Relaxed crystal structures

SnV4O12 (C2/c), relaxed in r2SCAN+rVV10:
{"group": "C2/c", "cell": {"a": 13.316, "b": 7.015, "c": 9.28, "beta": 112.94}, "sites": [["Sn", "4e", 0, 0.1286, 0.25], ["V", "8f", 0.175, 0.3705, 0.5677], ["V", "8f", 0.1824, 0.1185, 0.0645], ["O", "8f", 0.0528, 0.331, 0.4191], ["O", "8f", 0.0631, 0.0876, 0.9141], ["O", "8f", 0.1458, 0.1191, 0.2244], ["O", "8f", 0.1515, 0.3702, 0.726], ["O", "8f", 0.2107, 0.3737, 0.0491], ["O", "8f", 0.2284, 0.125, 0.5698]]}

Rb3V5O14 (P31m), relaxed in r2SCAN+rVV10:
{"group": "P31m", "cell": {"a": 8.656, "c": 5.158}, "sites": [["Rb", "3c", 0.3847, 0, 0.99], ["V", "2b", "1/3", "2/3", 0.4737], ["V", "3c", 0.77, 0, 0.4925], ["O", "2b", "1/3", "2/3", 0.7888], ["O", "3c", 0.1679, 0, 0.4316], ["O", "3c", 0.7456, 0, 0.7999], ["O", "6d", 0.1684, 0.7079, 0.3609]]}
